Relaxed structures from a DFT study of these cases:
- an O vacancy with added 2 H near the interface of amorphous HfO2 on amorphous In3GaZn2O8
- an O vacancy near the interface of amorphous HfO2 on amorphous In3GaZn2O8

They can include metastable forms and reference structures, such as a clean host or a free molecule. Learned potentials proposed many of the starting structures, and made any amorphous part.

A periodic cell (Ga10H2Hf40In30O159Zn20, charge +2), relaxed in r2SCAN:
261
Lattice="11 0 0 0 11 0 0 0 26.6804" pbc="T T T"
In 1.723 9.255 0.249
O 4.316 5.752 0.347
O 5.044 0.025 0.539
Ga 0.821 4.1 0.714
O 3.464 8.27 0.76
In 9.615 1.84 0.936
O 10.501 5.412 0.929
Zn 5.012 1.885 1.09
O 0.405 7.789 1.131
O 6.959 5.325 1.437
Zn 6.897 7.419 1.417
O 7.398 9.649 1.482
O 8.848 7.358 1.627
In 9.601 9.412 1.796
O 0.543 2.643 1.881
O 0.691 10.207 1.904
In 1.844 0.961 1.967
O 1.91 5.022 2.032
In 4.865 9.514 1.972
In 3.643 6.518 2.126
Zn 7.192 0.445 2.2
In 8.837 5.289 2.322
Zn 5.868 4.123 2.424
Ga 0.706 6.454 2.393
O 9.205 0.423 2.492
O 3.527 2.149 2.454
O 6.358 2.275 2.549
O 9.072 3.223 2.755
O 5.383 7.612 2.785
O 3.126 10.422 2.946
Zn 2.985 3.801 3.283
O 2.086 7.299 3.341
O 4.555 5.013 3.495
O 5.807 10.714 3.57
O 10.506 5.878 3.679
In 1.552 9.239 3.687
Zn 4.261 0.854 3.825
In 10.917 3.498 3.88
O 10.274 9.11 3.916
Zn 7.705 2.4 3.969
O 0.626 1.329 4.094
O 7.886 5.653 4.258
In 9.958 0.147 4.522
In 5.798 6.585 4.652
In 9.248 7.397 4.685
O 1.836 3.763 4.89
O 8.044 0.712 5.01
O 7.29 8.103 4.972
In 6.673 9.981 5.352
O 3.501 1.295 5.522
O 9.824 3.696 5.641
O 7.054 3.092 5.706
O 3.872 6.916 5.675
O 1.913 9.284 5.742
Ga 8.062 4.659 5.848
In 1.529 1.615 5.923
In 2.62 5.323 6.127
O 6.244 5.466 6.37
O 4.786 9.72 6.402
O 10.889 0.272 6.529
Ga 3.4 8.472 6.521
O 9.925 8.047 6.557
Zn 5.444 3.576 6.871
Zn 0.406 9.251 6.927
Ga 4.188 0.381 6.975
In 7.62 1.478 7.018
O 7.559 10.387 7.248
O 5.525 1.555 7.418
O 8.803 5.394 7.411
O 1.03 5.61 7.389
O 3.671 4.129 7.496
In 10.564 4.104 7.63
H 2.325 3.279 7.693
O 1.482 2.686 7.806
H 2.917 0.238 7.937
Ga 9.161 7.136 7.922
O 9.232 2.325 8.039
Zn 6.396 6.058 8.167
O 2.871 8.111 8.256
In 10.171 0.424 8.549
O 7.54 7.566 8.739
O 6.338 4.052 8.768
O 0.531 9.766 8.832
Zn 1.506 6.721 8.95
In 6.996 9.652 9.085
O 10.441 7.025 9.261
Zn 5.45 1.314 9.449
O 7.354 1.239 9.63
Zn 2.034 1.99 9.57
In 4.337 4.447 9.576
In 2.643 9.665 9.647
O 4.974 10.388 9.602
In 8.062 3.38 9.726
O 9.056 9.999 9.745
O 10.097 4.248 9.753
O 5.295 6.395 9.831
O 3.988 2.427 9.905
O 2.651 5.628 10.219
Ga 10.539 8.775 10.262
O 10.502 1.224 10.437
O 2.32 0.421 10.671
O 1.37 8.031 10.687
Ga 9.832 5.906 10.758
In 7.041 7.051 11.015
O 8.039 5.24 11.128
In 8.566 0.584 11.248
In 3.801 7.131 11.173
O 6.665 9.079 11.15
O 1.661 2.937 11.255
O 9.197 7.651 11.322
In 10.605 3.033 11.629
O 3.585 9.12 11.601
Ga 5.186 10.113 11.595
O 8.509 2.693 11.733
Zn 0.799 0.384 11.865
In 3.646 1.936 11.985
O 4.079 4.09 12.078
In 2.041 4.788 12.129
O 10.839 9.684 12.052
O 5.492 0.894 12.197
O 10.884 5.222 12.153
O 5.452 6.751 12.552
In 1.362 8.333 12.798
Zn 8.055 4.209 12.896
O 8.101 10.699 13.025
O 10.8 1.487 13.133
O 2.641 6.595 13.138
In 9.155 8.797 13.101
Ga 5.009 5.099 13.281
O 2.591 0.953 13.508
O 5.231 9.86 13.656
O 6.404 4.058 13.783
O 10.728 7.486 13.849
O 1.22 3.909 13.945
O 7.749 7.679 14.044
Zn 5.901 8.052 14.007
Hf 6.383 0.429 14.245
Zn 3.397 10.359 14.348
O 9.213 4.557 14.394
Hf 10.972 5.574 14.389
Zn 9.786 0.693 14.692
Hf 1.181 2.004 14.7
O 2.267 8.752 14.663
O 4.326 5.296 15
O 5.186 1.918 15.07
O 8.089 0.407 15.405
Hf 3.156 6.999 15.378
O 0.5 10.928 15.356
Zn 8.288 6.72 15.575
O 10.44 2.408 15.656
O 4.916 7.985 15.672
Hf 5.826 3.886 15.775
O 1.491 5.915 15.816
O 2.461 2.374 16.214
O 9.997 5.943 16.243
O 5.856 10.764 16.174
O 3.114 10.719 16.28
O 7.484 2.783 16.358
Hf 9.252 3.85 16.435
O 6.956 5.442 16.371
Hf 1.365 9.732 16.686
Hf 4.344 1.199 16.855
O 7.65 7.946 17.042
Hf 5.823 8.941 17.219
Hf 7.798 0.912 17.335
O 4.665 3.394 17.335
O 2.514 7.833 17.275
O 10.808 8.284 17.367
O 0.139 4.111 17.581
Hf 0.649 6.41 17.658
O 9.494 10.685 17.66
Hf 2.02 3.315 17.909
O 9.244 2.087 18.238
O 8.625 4.648 18.21
O 5.951 1.274 18.319
Hf 7.077 6.022 18.347
Hf 9.052 8.808 18.337
O 5.31 7.392 18.428
O 4.496 9.914 18.524
O 7.234 10.03 18.524
O 1.296 10.672 18.469
O 3.363 1.877 18.67
O 2.187 5.183 18.708
O 0.896 2.139 19.119
Hf 10.489 0.569 19.234
O 5.979 4.815 19.34
Hf 5.239 2.999 19.447
Hf 10.051 3.687 19.436
Hf 3.61 8.157 19.383
O 10.68 5.878 19.497
O 8.341 7.192 19.489
O 1.495 7.725 19.736
O 10.017 9.486 19.998
Hf 5.907 10.71 20.047
Hf 2.506 0.674 20.094
O 6.828 2.438 20.506
Hf 1.528 5.785 20.639
O 4.519 1.042 20.733
O 9.825 1.949 20.702
O 8.718 4.509 20.74
O 3.626 6.58 20.656
O 2.721 9.71 20.74
O 5.085 9.045 20.916
O 0.639 0.187 21.005
O 0.492 3.997 21.031
O 4.288 3.693 21.141
Hf 9.289 6.36 21.145
Hf 0.705 9.076 21.195
O 7.34 10.673 21.392
O 2.299 1.928 21.717
O 0.1 6.986 21.879
Hf 7.483 3.487 21.994
Hf 0.317 2.15 22.077
O 8.021 7.623 22.096
Hf 4.394 5.495 22.217
O 6.407 5.208 22.39
O 2.256 5.64 22.537
Hf 3.905 9.138 22.598
Hf 4.146 2.153 22.655
Hf 8.206 9.534 22.67
O 1.961 8.565 22.828
O 10.22 9.411 22.802
O 4.192 0.033 23.127
O 8.849 5.387 23.094
O 6.186 2.362 23.262
O 8.89 2.617 23.278
O 4.802 7.375 23.289
O 4.032 4.056 23.627
O 0.603 0.678 23.728
O 0.435 3.259 23.807
Hf 7.245 6.597 23.807
Hf 1.344 6.867 23.822
O 7.269 8.657 24.273
O 8.607 10.925 24.273
Hf 9.72 4.205 24.53
O 3.211 1.844 24.568
Hf 7.516 1.712 24.683
Hf 10.506 10.259 24.691
O 6.124 0.196 24.941
O 10.92 5.915 24.912
O 3.718 9.203 24.882
O 5.741 5.794 25.013
O 2.792 6.305 25.059
O 0.57 8.506 25.245
Hf 4.117 0.124 25.269
Hf 1.17 1.907 25.262
O 8.043 3.513 25.5
O 8.384 6.289 25.519
Hf 3.862 4.324 25.595
Hf 4.47 7.384 25.601
Hf 7.278 9.889 26.07
O 10.835 0.584 26.205
O 10.591 3.143 26.185
O 9.286 9.159 26.238
O 2.168 3.523 26.285
Zn 6.768 4.701 26.304
Hf 10.026 7.126 26.347
O 5.286 3.168 26.391
O 2.372 0.322 26.519
O 6.025 8.302 26.562
O 7.905 0.969 26.671

A periodic cell (Ga10H2Hf40In30O159Zn20, charge +2), relaxed in r2SCAN:
261
Lattice="11 0 0 0 11 0 0 0 26.6804" pbc="T T T"
O 4.317 5.754 0.343
In 1.726 9.244 0.253
O 5.04 0.021 0.536
Ga 0.827 4.074 0.735
O 3.475 8.265 0.74
In 9.611 1.831 0.937
O 10.514 5.39 0.925
O 0.439 7.747 1.106
Zn 4.979 1.859 1.154
O 6.992 5.343 1.415
Zn 6.912 7.425 1.425
O 7.395 9.651 1.478
O 8.87 7.352 1.61
In 9.593 9.408 1.79
O 0.549 2.604 1.886
O 0.676 10.181 1.887
In 1.835 0.929 2.007
In 4.843 9.511 1.966
O 1.92 4.978 2.058
In 3.642 6.502 2.124
Zn 7.185 0.447 2.21
Zn 5.873 4.122 2.34
In 8.861 5.27 2.319
Ga 0.718 6.425 2.392
O 9.204 0.414 2.479
O 3.531 2.084 2.546
O 6.413 2.293 2.499
O 9.103 3.211 2.756
O 5.371 7.608 2.761
O 3.092 10.369 2.963
Zn 3.023 3.779 3.313
O 2.095 7.292 3.309
O 4.593 4.991 3.46
O 5.756 10.738 3.535
O 10.521 5.862 3.679
In 1.504 9.205 3.699
In 10.957 3.427 3.896
O 10.258 9.102 3.896
Zn 4.146 0.747 3.965
Zn 7.69 2.451 3.962
O 0.671 1.272 4.137
O 7.911 5.626 4.243
In 9.927 0.148 4.506
In 5.802 6.591 4.619
In 9.245 7.39 4.648
O 7.3 8.131 4.802
O 1.871 3.658 4.917
O 8.002 0.756 4.957
In 6.617 9.964 5.275
O 9.843 3.638 5.635
O 3.836 6.759 5.65
O 3.518 1.065 5.733
O 7.054 3.159 5.739
O 1.844 9.137 5.745
Ga 8.18 4.67 5.841
In 1.548 1.511 6.025
In 2.603 5.167 6.203
O 4.749 9.503 6.309
O 6.409 5.662 6.381
O 10.782 0.128 6.468
H 4.894 1.814 6.482
O 9.894 7.951 6.547
Ga 3.328 8.303 6.481
Zn 5.609 3.893 6.854
Zn 0.322 9.21 6.916
In 7.617 1.459 6.977
O 7.476 10.383 7.133
O 5.454 1.468 7.217
Ga 4.216 10.975 7.306
O 3.857 4.162 7.477
O 8.864 5.3 7.464
O 1.029 5.482 7.458
In 10.593 3.963 7.676
H 2.692 0.04 7.892
O 0.958 2.236 7.911
Ga 9.174 7.049 7.93
O 9.123 2.332 8.068
Zn 6.34 6.166 8.196
O 2.831 8.04 8.257
In 10.358 0.581 8.514
O 6.343 4.114 8.78
O 7.577 7.572 8.76
O 0.496 9.755 8.828
Zn 1.472 6.691 8.942
In 7.01 9.672 8.981
O 4.898 10.416 9.056
O 10.438 7.028 9.295
Zn 2.032 2.064 9.471
In 4.323 4.446 9.548
O 7.262 1.212 9.556
In 2.565 9.671 9.595
Zn 5.399 1.238 9.72
In 8.038 3.399 9.711
O 9.039 10.043 9.681
O 10.072 4.237 9.808
O 5.27 6.424 9.837
O 3.95 2.426 9.852
O 2.635 5.619 10.209
Ga 10.477 8.812 10.235
O 10.427 1.221 10.484
O 2.278 0.447 10.641
O 1.373 8.052 10.711
Ga 9.803 5.917 10.778
In 7.016 7.092 11
O 6.544 9.133 10.998
O 8.012 5.272 11.147
In 3.747 7.158 11.128
In 8.499 0.567 11.17
O 1.624 2.95 11.227
O 9.142 7.688 11.326
O 3.611 9.167 11.499
In 10.559 3.03 11.635
O 8.44 2.678 11.717
Zn 0.749 0.392 11.822
Ga 5.185 10.054 11.787
In 3.525 1.934 11.935
O 5.393 0.88 11.977
O 10.797 9.694 12.047
O 4.055 4.085 12.06
In 2.017 4.799 12.106
O 10.866 5.249 12.172
O 5.419 6.795 12.541
In 1.316 8.338 12.802
Zn 8.04 4.217 12.881
O 7.99 10.695 12.962
O 2.62 6.608 13.126
In 9.134 8.829 13.11
O 10.811 1.495 13.152
Ga 4.983 5.116 13.247
O 2.6 0.974 13.534
O 5.237 9.892 13.7
O 6.386 4.085 13.76
O 1.225 3.925 13.942
O 10.694 7.505 13.868
Zn 5.881 8.018 14.049
O 7.734 7.714 14.062
Hf 6.437 0.445 14.304
O 9.21 4.547 14.385
Hf 10.961 5.583 14.381
Zn 3.362 10.393 14.385
O 2.271 8.766 14.638
Zn 9.836 0.703 14.727
Hf 1.198 2.034 14.699
O 5.197 1.916 15.046
O 4.33 5.318 14.984
O 8.14 0.353 15.404
Hf 3.14 7.005 15.361
O 0.536 10.935 15.376
Zn 8.297 6.736 15.577
O 10.456 2.412 15.672
O 4.896 8.008 15.688
Hf 5.833 3.9 15.751
O 1.484 5.921 15.804
O 2.482 2.386 16.217
O 9.992 5.943 16.238
O 5.899 10.784 16.187
O 7.493 2.756 16.311
O 3.139 10.719 16.312
Hf 9.25 3.851 16.427
O 6.97 5.439 16.362
Hf 1.376 9.731 16.714
Hf 4.358 1.222 16.862
O 7.65 7.946 17.049
Hf 5.825 8.941 17.237
Hf 7.812 0.905 17.345
O 4.699 3.389 17.322
O 2.499 7.836 17.256
O 10.809 8.286 17.374
O 0.14 4.115 17.577
Hf 0.655 6.412 17.655
O 9.505 10.684 17.669
Hf 2.015 3.317 17.913
O 9.237 2.085 18.243
O 8.624 4.64 18.2
O 5.964 1.278 18.323
Hf 7.087 6.019 18.347
Hf 9.057 8.805 18.348
O 5.319 7.392 18.433
O 4.512 9.913 18.535
O 7.244 10.033 18.53
O 1.303 10.671 18.486
O 3.372 1.889 18.674
O 2.195 5.183 18.701
O 0.895 2.139 19.117
Hf 10.492 0.568 19.25
O 5.982 4.821 19.338
Hf 10.055 3.686 19.436
Hf 3.629 8.159 19.415
Hf 5.251 3.005 19.456
O 10.689 5.88 19.49
O 8.35 7.186 19.488
O 1.515 7.727 19.738
O 10.023 9.484 20.004
Hf 2.513 0.683 20.106
Hf 5.914 10.715 20.057
O 6.835 2.44 20.511
Hf 1.539 5.783 20.641
O 4.525 1.044 20.735
O 9.831 1.951 20.704
O 8.714 4.508 20.722
O 3.64 6.57 20.66
O 2.73 9.719 20.749
O 5.09 9.041 20.92
O 0.644 0.19 21.012
O 0.492 3.999 21.029
O 4.296 3.693 21.147
Hf 9.302 6.349 21.147
Hf 0.717 9.076 21.201
O 7.348 10.666 21.394
O 2.303 1.935 21.723
O 0.115 6.981 21.873
Hf 7.501 3.486 22.003
Hf 0.318 2.152 22.092
O 8.034 7.609 22.093
Hf 4.404 5.492 22.233
O 6.417 5.2 22.395
O 2.264 5.63 22.535
Hf 3.912 9.14 22.615
Hf 4.156 2.154 22.666
Hf 8.223 9.52 22.664
O 1.973 8.558 22.827
O 10.236 9.399 22.796
O 4.195 0.04 23.129
O 8.862 5.364 23.079
O 6.199 2.356 23.261
O 8.914 2.607 23.274
O 4.811 7.372 23.288
O 4.048 4.05 23.638
O 0.615 0.675 23.729
O 0.446 3.258 23.817
Hf 7.26 6.584 23.811
Hf 1.355 6.858 23.827
O 7.289 8.643 24.266
O 8.622 10.909 24.257
Hf 9.726 4.204 24.543
O 3.224 1.846 24.581
Hf 7.536 1.689 24.672
Hf 10.518 10.25 24.691
O 6.132 0.185 24.936
O 10.935 5.906 24.909
O 3.734 9.201 24.873
O 5.752 5.787 25.013
O 2.805 6.296 25.052
O 0.582 8.498 25.237
Hf 4.123 0.124 25.279
Hf 1.176 1.896 25.275
O 8.038 3.495 25.488
O 8.412 6.251 25.501
Hf 3.862 4.316 25.611
Hf 4.482 7.381 25.604
Hf 7.287 9.88 26.067
O 10.837 0.572 26.2
O 10.592 3.127 26.191
O 9.295 9.145 26.228
O 2.168 3.515 26.293
Zn 6.778 4.691 26.297
Hf 10.043 7.118 26.35
O 2.375 0.316 26.525
O 5.262 3.183 26.472
O 6.044 8.29 26.549
O 7.923 0.95 26.648

A periodic cell (Ga10H2Hf40In30O159Zn20), relaxed in r2SCAN:
261
Lattice="11 0 0 0 11 0 0 0 26.6804" pbc="T T T"
In 1.716 9.242 0.242
O 4.334 5.747 0.32
O 5.042 0.022 0.495
Ga 0.824 4.087 0.734
O 3.476 8.273 0.711
In 9.618 1.84 0.944
O 10.478 5.375 0.877
Zn 5.052 1.89 1.073
O 0.422 7.752 1.095
O 7 5.312 1.413
Zn 6.9 7.4 1.418
O 8.853 7.338 1.548
O 7.397 9.655 1.45
In 9.598 9.381 1.774
O 0.582 2.61 1.898
In 4.842 9.525 1.948
O 0.691 10.199 1.863
In 1.868 0.948 1.972
O 1.935 5.077 1.954
In 3.654 6.534 2.107
Zn 7.215 0.437 2.229
In 8.881 5.251 2.333
O 9.221 0.395 2.444
O 3.563 2.159 2.422
Ga 0.728 6.466 2.415
O 6.412 2.29 2.483
Zn 5.924 4.14 2.458
O 5.383 7.631 2.742
O 9.141 3.186 2.752
O 3.115 10.436 2.968
Zn 3.006 3.838 3.218
O 2.102 7.362 3.312
O 4.586 5.04 3.458
O 5.774 10.737 3.491
O 10.507 5.894 3.657
In 1.497 9.275 3.695
Zn 4.257 0.879 3.808
Zn 7.729 2.456 3.947
O 10.251 9.068 3.871
In 10.997 3.353 3.988
O 0.683 1.21 4.242
O 7.88 5.604 4.239
In 9.885 0.104 4.485
In 5.767 6.583 4.651
In 9.226 7.366 4.663
O 1.893 3.875 4.772
O 7.962 0.716 4.911
O 7.271 8.095 4.869
In 6.607 9.954 5.256
O 3.503 1.363 5.549
O 3.803 6.925 5.641
O 7.052 3.121 5.678
O 9.805 3.653 5.661
H 3.616 2.296 5.793
O 1.831 9.502 5.788
Ga 8.109 4.661 5.87
In 1.483 0.921 6.177
In 2.58 5.272 6.154
O 4.67 9.729 6.217
O 6.319 5.542 6.383
Ga 3.31 8.477 6.466
O 10.557 10.988 6.525
O 9.924 7.852 6.565
In 7.598 1.436 6.929
Zn 5.541 3.645 6.87
Zn 0.268 9.134 6.986
O 7.415 10.359 7.143
Ga 4.382 0.155 7.349
O 5.513 1.602 7.394
O 3.787 4.164 7.411
O 8.8 5.253 7.527
O 1.02 5.46 7.479
H 2.789 0.257 7.723
In 10.6 3.909 7.657
O 0.912 2.093 7.901
Ga 9.148 7.006 7.962
O 9.053 2.31 8.117
Zn 6.334 6.117 8.171
O 2.778 8.108 8.205
In 10.271 0.548 8.574
O 6.294 4.059 8.816
O 7.548 7.568 8.767
Zn 1.47 6.692 8.93
O 0.549 9.787 8.852
In 7.017 9.737 9.04
O 4.802 10.437 9.098
O 10.443 7.033 9.31
Zn 5.442 1.43 9.468
Zn 1.994 2.061 9.477
In 4.257 4.477 9.467
In 2.621 9.686 9.623
O 7.239 1.002 9.675
In 8.041 3.433 9.714
O 9.078 10.001 9.725
O 10.097 4.232 9.819
O 5.248 6.43 9.819
O 3.925 2.454 9.876
O 2.621 5.637 10.231
Ga 10.518 8.807 10.254
O 10.426 1.204 10.534
O 2.298 0.457 10.661
O 1.395 8.054 10.729
Ga 9.818 5.914 10.79
In 7.014 7.089 10.958
O 6.529 9.134 11.025
In 3.761 7.167 11.149
O 1.616 2.942 11.246
O 8.02 5.27 11.153
In 8.519 0.549 11.251
O 9.15 7.674 11.347
In 10.553 3.03 11.633
O 3.618 9.183 11.556
O 8.427 2.682 11.719
Zn 0.768 0.389 11.846
Ga 5.195 10.094 11.805
In 3.559 1.92 11.934
O 4.03 4.06 12.123
In 2.02 4.791 12.119
O 10.814 9.69 12.087
O 5.425 0.891 12.222
O 10.871 5.251 12.2
O 5.426 6.768 12.547
In 1.325 8.337 12.822
Zn 8.037 4.219 12.886
O 8.001 10.656 13.023
In 9.139 8.798 13.125
O 10.794 1.499 13.17
O 2.617 6.606 13.175
Ga 4.988 5.097 13.259
O 2.582 0.96 13.536
O 5.227 9.839 13.734
O 6.397 4.085 13.798
O 10.707 7.498 13.9
O 1.226 3.923 13.97
Zn 5.884 7.989 14.048
O 7.736 7.692 14.089
Hf 6.389 0.441 14.277
O 9.205 4.551 14.404
Hf 10.966 5.575 14.394
Zn 3.359 10.377 14.371
Zn 9.81 0.698 14.722
Hf 1.187 2.029 14.694
O 2.254 8.763 14.684
O 4.325 5.306 15.002
O 5.19 1.929 15.093
O 8.102 0.432 15.406
Hf 3.142 6.988 15.367
O 0.505 10.924 15.384
Zn 8.299 6.716 15.591
O 10.452 2.407 15.688
O 4.896 7.98 15.702
Hf 5.816 3.905 15.777
O 1.488 5.911 15.833
O 2.469 2.373 16.223
O 5.876 10.775 16.194
O 9.995 5.942 16.256
O 3.125 10.718 16.306
O 7.478 2.795 16.367
Hf 9.255 3.848 16.434
O 6.941 5.459 16.382
Hf 1.369 9.726 16.695
Hf 4.342 1.211 16.867
O 7.647 7.952 17.053
Hf 5.821 8.942 17.229
Hf 7.795 0.92 17.343
O 4.654 3.409 17.345
O 2.508 7.83 17.287
O 10.805 8.289 17.374
O 0.144 4.115 17.587
Hf 0.653 6.416 17.668
O 9.49 10.691 17.66
Hf 2.025 3.319 17.91
O 9.238 2.089 18.244
O 8.627 4.651 18.203
O 5.949 1.283 18.323
Hf 9.05 8.813 18.341
Hf 7.083 6.025 18.354
O 5.317 7.399 18.443
O 4.499 9.916 18.528
O 7.235 10.038 18.531
O 1.295 10.67 18.478
O 3.362 1.881 18.676
O 2.193 5.186 18.711
O 0.896 2.139 19.114
Hf 10.49 0.57 19.237
O 5.976 4.825 19.34
Hf 10.056 3.686 19.434
Hf 3.607 8.158 19.385
Hf 5.239 3.009 19.453
O 10.683 5.876 19.494
O 8.355 7.193 19.487
O 1.492 7.723 19.733
O 10.014 9.494 19.997
Hf 2.505 0.679 20.099
Hf 5.906 10.716 20.052
O 6.831 2.45 20.502
Hf 1.532 5.782 20.643
O 4.52 1.051 20.727
O 9.828 1.948 20.7
O 8.708 4.506 20.711
O 3.627 6.584 20.653
O 2.724 9.712 20.731
O 5.092 9.049 20.913
O 0.639 0.186 21.004
O 0.487 4 21.029
O 4.274 3.7 21.131
Hf 9.299 6.346 21.146
Hf 0.707 9.076 21.195
O 7.347 10.676 21.382
O 2.294 1.934 21.711
O 0.107 6.982 21.872
Hf 7.5 3.489 21.998
Hf 0.311 2.146 22.092
O 8.035 7.612 22.079
Hf 4.398 5.5 22.221
O 6.41 5.203 22.373
O 2.259 5.638 22.53
Hf 3.909 9.137 22.599
Hf 4.149 2.159 22.653
Hf 8.217 9.527 22.654
O 1.968 8.563 22.812
O 10.231 9.399 22.784
O 4.188 0.04 23.102
O 8.855 5.356 23.061
O 6.189 2.363 23.239
O 8.909 2.607 23.266
O 4.809 7.368 23.265
O 4.033 4.058 23.618
O 0.602 0.678 23.713
O 0.442 3.26 23.804
Hf 7.256 6.588 23.797
Hf 1.349 6.869 23.828
O 7.277 8.649 24.242
O 8.618 10.919 24.234
O 3.212 1.843 24.546
Hf 9.724 4.206 24.541
Hf 7.523 1.698 24.669
Hf 10.507 10.248 24.687
O 3.748 9.2 24.843
O 6.13 0.183 24.902
O 10.931 5.903 24.889
O 5.754 5.787 24.988
O 2.803 6.304 25.038
O 0.584 8.5 25.218
Hf 4.121 0.124 25.254
Hf 1.172 1.892 25.267
O 8.036 3.509 25.47
O 8.407 6.252 25.464
Hf 3.857 4.316 25.593
Hf 4.489 7.379 25.59
Hf 7.282 9.886 26.058
O 10.835 0.566 26.185
O 10.598 3.115 26.178
O 9.286 9.144 26.192
O 5.291 3.142 26.325
O 2.166 3.511 26.277
Zn 6.757 4.68 26.301
Hf 10.025 7.104 26.347
O 2.373 0.313 26.482
O 6.053 8.279 26.522
O 7.923 0.96 26.62
